Relaxed structures: Fm-3m LiF(100) on P63/mmc MgMoN2(10-14)

5 cells of LiF(100) on 1 of MgMoN2(10-14), with [011] along [1-210]; the film is strained by +3.8% and +3.6% in the plane and −2.0% along its normal. The learned potential PET-MAD placed the film on the substrate, for up to three pairs of terminations. DFT then relaxed up to 6 Å on each side of the interface, with the rest of the substrate held and the rest of the film rigid, and the same atoms of each slab alone.

The interface (45 F, 45 Li, 24 Mg, 24 Mo and 48 N atoms), relaxed in r2SCAN+rVV10:
186
Lattice="2.9063 0 0 0 14.55 0 0 0 51.84" pbc="T T F"
N 0.001 11.498 6.664
Mo 1.456 12.984 6.668
N 1.454 0.469 6.759
Mg 1.454 9.843 6.97
Mg 1.456 2.639 7.095
N 1.455 4.92 7.283
N 2.905 8.206 7.272
Mo 1.455 6.718 7.744
Mo 0.004 0.203 8.273
N 0.002 2.304 8.528
N 1.457 13.213 8.604
Mg 0.002 4.439 8.822
Mg 0.002 11.63 8.873
N 1.454 10.11 9.149
N 0 6.528 9.234
Mo 0 8.625 9.477
Mo 1.454 1.95 10.062
N 2.906 0.446 10.36
N 1.454 4.024 10.379
Mg 1.454 6.148 10.709
Mg 1.454 13.434 10.691
N 1.453 8.281 10.968
N 0.001 11.878 10.987
Mo 1.453 10.358 11.267
Mo 0 3.675 11.876
N 1.453 2.161 12.164
N 0 5.769 12.193
Mg 0 0.618 12.482
Mg 0 7.893 12.482
N 0 10.017 12.77
N 1.453 13.624 12.799
Mo 0 12.111 13.087
Mo 1.453 5.416 13.693
N 0 3.902 13.981
N 1.453 7.51 14.01
Mg 1.453 2.359 14.299
Mg 1.453 9.634 14.299
N 0 0.816 14.616
N 1.453 11.758 14.587
Mo 1.453 13.852 14.904
Mo 0 7.158 15.51
N 1.453 5.644 15.799
N 0 9.252 15.827
Mg 0 4.101 16.116
Mg 0 11.376 16.116
N 1.453 2.557 16.433
N 0 13.5 16.404
Mo 0 1.044 16.721
Mo 1.453 8.899 17.327
N 0 7.386 17.616
N 1.453 10.993 17.644
Mg 1.453 5.842 17.933
Mg 1.453 13.117 17.933
N 1.453 0.691 18.221
N 0 4.299 18.25
Mo 1.453 2.785 18.539
Mo 0 10.641 19.144
N 1.453 9.127 19.433
N 0 12.735 19.462
Mg 0 0.309 19.75
Mg 0 7.584 19.75
N 0 2.433 20.038
N 1.453 6.04 20.067
Mo 0 4.527 20.356
Mo 1.453 12.382 20.961
N 0 10.869 21.25
N 1.453 14.476 21.279
Mg 1.453 2.05 21.567
Mg 1.453 9.325 21.567
N 1.453 4.174 21.856
N 0 7.782 21.884
Mo 1.453 6.268 22.173
Mo 0 14.131 22.776
N 0.001 1.661 23.09
N 1.453 12.625 23.056
Mg 0 3.807 23.359
Mg 0 11.069 23.373
N 2.906 5.919 23.679
N 1.453 9.499 23.691
Mo 2.906 7.998 23.998
Mo 1.454 1.316 24.593
N 1.453 3.41 24.841
N 0.001 14.388 24.893
Mg 1.454 12.884 25.208
Mg 1.45 5.536 25.287
N 0 11.312 25.44
N 1.452 7.658 25.526
Mo 1.453 9.775 25.782
Mo 2.906 3.16 26.287
N 1.455 1.699 26.773
N 2.899 4.993 26.798
Mg 2.903 7.359 27.101
Mg 0.003 0.109 27.159
N 2.906 9.546 27.252
Mo 0.001 11.531 27.419
N 1.455 13.042 27.36
Li 1.431 4.835 28.274
F 1.449 6.943 28.453
Li 1.501 2.033 29.145
F 0.003 0.385 29.259
F 0.057 3.354 29.257
Li 1.455 13.479 29.43
F 0.008 11.919 29.675
Li 1.472 8.113 29.806
Li 1.462 10.552 29.79
F 0.018 9.195 29.95
Li 0.034 3.434 31.214
F 1.48 1.921 31.343
Li 0.019 0.543 31.358
F 1.465 13.569 31.439
F 1.479 4.863 31.494
F 1.476 7.611 31.59
Li 0.01 12.155 31.594
Li 0.021 6.167 31.672
F 1.469 10.654 31.695
Li 0.011 9.248 31.756
F 0.019 0.475 33.428
Li 1.475 1.941 33.4
F 0.023 3.353 33.454
Li 1.474 4.728 33.478
F 0.022 6.245 33.537
Li 1.473 7.665 33.544
F 0.017 12.138 33.515
Li 1.469 13.63 33.466
F 0.02 9.159 33.566
Li 1.466 10.697 33.567
Li 0.02 0.45 35.453
F 1.473 1.905 35.453
Li 0.02 3.36 35.453
F 1.473 4.815 35.453
Li 0.02 6.27 35.453
F 1.473 7.725 35.453
Li 0.02 9.18 35.453
F 1.473 10.635 35.453
Li 0.02 12.09 35.453
F 1.473 13.545 35.453
F 0.02 0.45 37.396
Li 1.473 1.905 37.396
F 0.02 3.36 37.396
Li 1.473 4.815 37.396
F 0.02 6.27 37.396
Li 1.473 7.725 37.396
F 0.02 9.18 37.396
Li 1.473 10.635 37.396
F 0.02 12.09 37.396
Li 1.473 13.545 37.396
Li 0.02 0.45 39.339
F 1.473 1.905 39.339
Li 0.02 3.36 39.339
F 1.473 4.815 39.339
Li 0.02 6.27 39.339
F 1.473 7.725 39.339
Li 0.02 9.18 39.339
F 1.473 10.635 39.339
Li 0.02 12.09 39.339
F 1.473 13.545 39.339
F 0.02 0.45 41.282
Li 1.473 1.905 41.282
F 0.02 3.36 41.282
Li 1.473 4.815 41.282
F 0.02 6.27 41.282
Li 1.473 7.725 41.282
F 0.02 9.18 41.282
Li 1.473 10.635 41.282
F 0.02 12.09 41.282
Li 1.473 13.545 41.282
Li 0.031 0.456 43.24
F 1.473 1.902 43.229
Li 0.031 3.366 43.24
F 1.473 4.812 43.229
Li 0.031 6.276 43.24
F 1.473 7.722 43.229
Li 0.031 9.186 43.24
F 1.473 10.632 43.229
Li 0.031 12.096 43.24
F 1.473 13.542 43.229
Li 1.475 1.905 45.139
Li 1.475 4.815 45.139
Li 1.475 7.725 45.139
Li 1.475 10.635 45.139
Li 1.475 13.545 45.139
F 0.024 0.448 45.217
F 0.024 3.358 45.217
F 0.024 6.268 45.217
F 0.024 9.178 45.217
F 0.024 12.088 45.217

The strained slab of Fm-3m LiF(100) alone (45 F and 45 Li atoms), relaxed in r2SCAN+rVV10:
90
Lattice="2.9063 0 0 0 14.55 0 0 0 28.8" pbc="T T F"
F 0.025 0.401 6.594
F 0.022 3.311 6.594
F 0.024 6.221 6.594
F 0.023 9.131 6.595
F 0.025 12.041 6.594
Li 1.475 1.852 6.653
Li 1.473 4.762 6.653
Li 1.469 7.673 6.654
Li 1.478 10.584 6.653
Li 1.47 13.494 6.654
Li 0.02 0.401 8.555
F 1.476 1.855 8.567
Li 0.017 3.311 8.554
F 1.476 4.766 8.566
Li 0.018 6.221 8.553
F 1.476 7.676 8.566
Li 0.018 9.13 8.553
F 1.477 10.587 8.566
Li 0.02 12.039 8.553
F 1.477 13.496 8.567
F 0.023 0.402 10.511
Li 1.469 1.857 10.512
F 0.022 3.312 10.511
Li 1.47 4.766 10.512
F 0.023 6.222 10.511
Li 1.469 7.676 10.512
F 0.022 9.131 10.511
Li 1.476 10.587 10.512
F 0.023 12.041 10.511
Li 1.469 13.496 10.512
Li 0.021 0.402 12.459
F 1.474 1.857 12.459
Li 0.021 3.312 12.459
F 1.474 4.767 12.459
Li 0.021 6.222 12.459
F 1.474 7.677 12.459
Li 0.021 9.132 12.459
F 1.474 10.587 12.459
Li 0.021 12.042 12.459
F 1.474 13.497 12.459
F 0.021 0.402 14.402
Li 1.474 1.857 14.402
F 0.021 3.312 14.402
Li 1.474 4.767 14.402
F 0.021 6.222 14.402
Li 1.474 7.677 14.402
F 0.021 9.132 14.402
Li 1.474 10.587 14.402
F 0.021 12.042 14.402
Li 1.474 13.497 14.402
Li 0.021 0.402 16.345
F 1.474 1.857 16.345
Li 0.021 3.312 16.345
F 1.474 4.767 16.345
Li 0.021 6.222 16.345
F 1.474 7.677 16.345
Li 0.021 9.132 16.345
F 1.474 10.587 16.345
Li 0.021 12.042 16.345
F 1.474 13.497 16.345
F 0.021 0.402 18.288
Li 1.474 1.857 18.288
F 0.021 3.312 18.288
Li 1.474 4.767 18.288
F 0.021 6.222 18.288
Li 1.474 7.677 18.288
F 0.021 9.132 18.288
Li 1.474 10.587 18.288
F 0.021 12.042 18.288
Li 1.474 13.497 18.288
Li 0.032 0.409 20.246
F 1.474 1.855 20.235
Li 0.032 3.319 20.246
F 1.474 4.765 20.235
Li 0.032 6.229 20.246
F 1.474 7.675 20.235
Li 0.032 9.139 20.246
F 1.474 10.585 20.235
Li 0.032 12.049 20.246
F 1.474 13.495 20.235
Li 1.476 1.857 22.145
Li 1.476 4.767 22.145
Li 1.476 7.677 22.145
Li 1.476 10.587 22.145
Li 1.476 13.497 22.145
F 0.024 0.401 22.223
F 0.024 3.311 22.223
F 0.024 6.221 22.223
F 0.024 9.131 22.223
F 0.024 12.041 22.223

The interface (45 F, 45 Li, 24 Mg, 24 Mo and 48 N atoms), relaxed in r2SCAN+rVV10:
186
Lattice="2.9063 0 0 0 14.55 0 0 0 53.76" pbc="T T F"
Mg 0.001 7.819 7.136
N 0.001 3.335 7.45
N 1.454 6.41 7.452
Mo 0.002 4.994 7.984
Mo 1.455 12.985 8.649
Mg 1.455 2.497 8.743
N 0.001 11.534 8.657
N 1.454 0.379 8.752
Mg 1.454 9.991 8.922
N 0 8.408 9.294
N 1.453 4.803 9.457
Mo 1.454 6.924 9.68
Mo 0.004 0.181 10.272
N 0.002 2.245 10.519
N 1.456 13.198 10.597
Mg 0.001 4.351 10.87
Mg 0.002 11.64 10.879
N 1.454 10.128 11.147
N 0 6.565 11.156
Mo 0 8.631 11.438
Mo 1.454 1.926 12.043
N 2.905 0.424 12.356
N 1.454 4.021 12.389
Mg 1.453 6.151 12.663
Mg 1.453 13.426 12.663
N 1.453 8.275 12.951
N 0 11.883 12.98
Mo 1.453 10.369 13.268
Mo 0 3.675 13.874
N 1.453 2.161 14.162
N 0 5.769 14.191
Mg 0 0.618 14.48
Mg 0 7.893 14.48
N 0 10.017 14.768
N 1.453 13.624 14.797
Mo 0 12.111 15.085
Mo 1.453 5.416 15.691
N 0 3.902 15.98
N 1.453 7.51 16.008
Mg 1.453 2.359 16.297
Mg 1.453 9.634 16.297
N 0 0.816 16.614
N 1.453 11.758 16.585
Mo 1.453 13.852 16.902
Mo 0 7.158 17.508
N 1.453 5.644 17.797
N 0 9.252 17.825
Mg 0 4.101 18.114
Mg 0 11.376 18.114
N 1.453 2.557 18.431
N 0 13.5 18.402
Mo 0 1.044 18.72
Mo 1.453 8.899 19.325
N 0 7.386 19.614
N 1.453 10.993 19.642
Mg 1.453 5.842 19.931
Mg 1.453 13.117 19.931
N 1.453 0.691 20.22
N 0 4.299 20.248
Mo 1.453 2.785 20.537
Mo 0 10.641 21.142
N 1.453 9.127 21.431
N 0 12.735 21.46
Mg 0 0.309 21.748
Mg 0 7.584 21.748
N 0 2.433 22.037
N 1.453 6.04 22.065
Mo 0 4.527 22.354
Mo 1.453 12.382 22.959
N 0 10.869 23.248
N 1.453 14.476 23.277
Mg 1.453 2.03 23.577
Mg 1.453 9.326 23.56
N 1.453 4.174 23.831
N 0 7.778 23.869
Mo 1.453 6.269 24.156
Mo 0.001 14.125 24.798
N 0.001 1.647 25.122
N 1.453 12.617 25.08
Mg 0.001 3.796 25.325
Mg 2.906 11.113 25.396
N 0 5.916 25.647
N 1.453 9.521 25.684
Mo 0 7.989 25.973
Mo 1.455 1.302 26.635
N 1.455 3.447 26.797
N 0.001 14.36 26.917
Mg 1.454 5.543 27.184
Mg 1.453 12.842 27.312
N 1.453 7.663 27.487
N 0 11.269 27.618
Mo 1.452 9.794 27.655
Mo 0.004 3.202 28.291
N 1.457 1.967 28.749
N 0.001 5.06 28.71
Mg 0.001 7.25 28.959
Li 1.454 4.876 30.317
F 1.454 7.091 30.348
Li 1.474 2.032 30.91
F 0.019 3.534 30.945
F 0.038 12.542 31.149
F 0.025 0.729 31.195
F 0.032 9.769 31.231
Li 1.495 11.262 31.179
Li 1.48 13.986 31.203
Li 1.484 8.662 31.278
Li 0.022 3.736 32.876
F 1.482 5.3 32.937
F 1.489 8.156 33.04
Li 0.026 0.921 33.081
F 1.479 2.323 33.054
Li 0.032 6.616 33.109
F 1.488 11.1 33.134
Li 0.036 12.594 33.124
F 1.485 13.952 33.138
Li 0.032 9.737 33.168
F 0.032 0.897 35.032
Li 1.482 2.361 34.988
F 0.03 3.818 34.977
Li 1.484 5.197 34.969
F 0.033 6.702 34.997
Li 1.488 8.147 35.019
F 0.035 9.608 35.034
Li 1.486 14.015 35.043
Li 1.487 11.118 35.06
F 0.034 12.523 35.055
Li 0.035 0.884 36.967
F 1.488 2.339 36.967
Li 0.035 3.794 36.967
F 1.488 5.249 36.967
Li 0.035 6.704 36.967
F 1.488 8.159 36.967
Li 0.035 9.614 36.967
F 1.488 11.069 36.967
Li 0.035 12.524 36.967
F 1.488 13.979 36.967
F 0.035 0.884 38.91
Li 1.488 2.339 38.91
F 0.035 3.794 38.91
Li 1.488 5.249 38.91
F 0.035 6.704 38.91
Li 1.488 8.159 38.91
F 0.035 9.614 38.91
Li 1.488 11.069 38.91
F 0.035 12.524 38.91
Li 1.488 13.979 38.91
Li 0.035 0.884 40.853
F 1.488 2.339 40.853
Li 0.035 3.794 40.853
F 1.488 5.249 40.853
Li 0.035 6.704 40.853
F 1.488 8.159 40.853
Li 0.035 9.614 40.853
F 1.488 11.069 40.853
Li 0.035 12.524 40.853
F 1.488 13.979 40.853
F 0.035 0.884 42.796
Li 1.488 2.339 42.796
F 0.035 3.794 42.796
Li 1.488 5.249 42.796
F 0.035 6.704 42.796
Li 1.488 8.159 42.796
F 0.035 9.614 42.796
Li 1.488 11.069 42.796
F 0.035 12.524 42.796
Li 1.488 13.979 42.796
F 1.488 2.337 44.742
F 1.488 5.247 44.742
F 1.488 8.157 44.742
F 1.488 11.067 44.742
F 1.488 13.977 44.742
Li 0.046 0.891 44.754
Li 0.046 3.801 44.754
Li 0.046 6.711 44.754
Li 0.046 9.621 44.754
Li 0.046 12.531 44.754
F 0.038 0.883 46.73
Li 1.49 2.339 46.653
F 0.038 3.793 46.73
Li 1.49 5.249 46.653
F 0.038 6.703 46.73
Li 1.49 8.159 46.653
F 0.038 9.613 46.73
Li 1.49 11.069 46.653
F 0.038 12.523 46.73
Li 1.49 13.979 46.653
